Relaxed point defects in AcNbO4 (Cc)

Each is one defect in a periodic cell, named by the atoms that it adds and removes. Nearby atoms may have rearranged, and its site needn't be the most stable one. Unless it was free, the lattice is the bulk crystal's, which may come from another functional.

One O vacancy (Ac8Nb8O31, charge +2), loosely relaxed in r2SCAN:
47
Lattice="6.0833 7.2958 -0.0002 2.0075 -7.2958 5.7853 2.048 -7.2958 -5.7855" pbc="T T T"
O 6.18 -2.412 -4.596
O 4.065 -4.575 -4.388
O 2.081 -6.184 -3.413
O 5.999 -6.212 -3.361
Ac 4.136 -2.255 -3.082
Nb 6.208 1.284 -3.137
Nb 4.11 -5.933 -2.986
Ac 8.132 -2.306 -2.871
O 6.084 -0.505 -2.309
O 3.959 -7.699 -2.139
O 7.998 -4.855 -1.597
O 6.199 2.256 -1.551
O 4.092 -10.176 -1.485
O 4.055 -4.833 -1.53
O 5.98 -2.868 -1.448
O 2.013 -3.044 -1.343
Nb 2.043 -1.432 -0.478
O 3.935 -0.998 -0.493
O 6.14 6.356 -0.502
O 6.088 -8.539 -0.315
Nb 8.228 -8.501 -0.301
Nb 6.078 -1.22 -0.318
O 8.037 -1.189 -0.286
Nb 4.166 -8.557 -0.238
Ac 3.963 -12.154 -0.036
Ac 4.173 2.461 -0.029
Ac 2.044 -5.224 0.098
Ac 6.05 -4.831 0.116
O 8.013 -6.809 0.628
O 4.033 -6.836 0.68
O 6.002 0.469 0.686
O 4.042 -9.791 1.209
O 5.944 -2.4 1.198
O 1.973 -1.98 1.314
O 8.059 -4.363 1.541
O 6.177 2.913 1.502
O 3.917 -4.427 1.719
O 1.943 -6.236 2.6
O 6.071 -6.094 2.589
Ac 8.017 -2.138 2.655
Nb 6.101 1.307 2.688
Nb 4.15 -6.079 2.761
Ac 4.014 -2.107 2.817
O 4.024 -7.984 3.305
O 5.933 -0.459 3.549
O 6.107 -2.855 4.292
O 4.04 -5.424 4.518

One O vacancy (Ac8Nb8O31, charge +1, atomic moments summing to 0.9 μB), loosely relaxed in r2SCAN:
47
Lattice="6.0833 7.2958 -0.0002 2.0075 -7.2958 5.7853 2.048 -7.2958 -5.7855" pbc="T T T"
O 6.123 -2.454 -4.548
O 4.11 -4.359 -3.868
Nb 4.014 -6.195 -3.45
O 6.092 -6.175 -3.355
O 2.028 -6.071 -3.263
Nb 6.11 1.233 -3.14
Ac 4.083 -2 -3.045
Ac 8.061 -2.434 -2.862
O 6.15 -0.513 -2.269
O 4.089 -7.573 -2.092
O 8.039 -4.866 -1.622
O 6.088 2.424 -1.62
O 4.051 -10.129 -1.486
O 2.228 -2.982 -1.405
O 5.877 -2.961 -1.41
O 8.071 -1.312 -0.404
O 4.056 -1.063 -0.407
O 6.117 5.975 -0.443
Nb 8.202 -8.58 -0.26
O 6.073 -8.507 -0.267
Nb 2.087 -1.365 -0.3
Nb 4.084 -8.537 -0.238
Nb 6.088 -1.32 -0.235
Ac 3.962 -12.147 -0.062
Ac 4.095 2.372 -0.057
Ac 1.954 -5.045 0.047
Ac 6.082 -4.967 0.062
O 1.939 0.544 0.497
O 3.939 -6.786 0.63
O 8.147 -6.851 0.66
O 6.139 0.447 0.663
O 4.033 -9.75 1.239
O 6.062 -2.436 1.288
O 2.015 -2.287 1.333
O 8.04 -4.419 1.432
O 6.11 2.878 1.439
O 4.034 -4.399 1.463
O 6.052 -6.184 2.523
O 2 -6.038 2.582
Nb 5.987 1.227 2.644
Nb 3.977 -6.007 2.69
Ac 8.114 -2.406 2.872
Ac 4.059 -2.35 2.906
O 3.986 -7.813 3.476
O 6.08 -0.484 3.559
O 4.025 -4.864 4.201
O 6.044 -2.918 4.326

One O vacancy (Ac8Nb8O31), loosely relaxed in r2SCAN:
47
Lattice="6.0833 7.2958 -0.0002 2.0075 -7.2958 5.7853 2.048 -7.2958 -5.7855" pbc="T T T"
O 6.077 -2.409 -4.513
O 4.068 -4.505 -4.413
O 6.063 -6.207 -3.398
O 2.006 -6.148 -3.316
Nb 4.171 -6.1 -3.154
Nb 6.183 1.27 -3.15
Ac 4.058 -2.447 -2.912
Ac 8.111 -2.335 -2.882
O 3.99 -7.768 -2.187
O 6.019 -0.464 -2.238
O 3.992 -4.824 -1.706
O 8.041 -4.886 -1.637
O 6.096 2.402 -1.632
O 4.014 -10.215 -1.405
O 1.945 -2.864 -1.395
O 6.034 -2.881 -1.414
O 6.056 -8.538 -0.376
O 8.077 -1.212 -0.351
O 4.007 -1.07 -0.347
O 6.061 6.186 -0.336
Nb 4.142 -8.586 -0.218
Nb 8.207 -8.542 -0.232
Nb 2.119 -1.28 -0.211
Nb 6.149 -1.246 -0.244
Ac 4.051 -12.289 -0.022
Ac 2.043 -5.011 -0.029
Ac 6.061 -4.905 0.021
Ac 4.092 2.379 -0.03
O 3.986 -6.828 0.65
O 7.974 -6.796 0.632
O 6.077 0.504 0.63
O 4.055 -9.735 1.29
O 6.031 -2.39 1.271
O 2.019 -2.247 1.376
O 3.98 -4.392 1.466
O 8.089 -4.378 1.458
O 6.093 2.923 1.463
O 1.981 -6.105 2.536
O 6.045 -6.05 2.507
Nb 6.15 1.273 2.645
Nb 4.131 -6.04 2.67
Ac 4.053 -2.368 2.924
Ac 8.096 -2.317 2.867
O 3.981 -7.777 3.489
O 6.003 -0.454 3.56
O 4.034 -4.881 4.175
O 6.09 -2.884 4.35
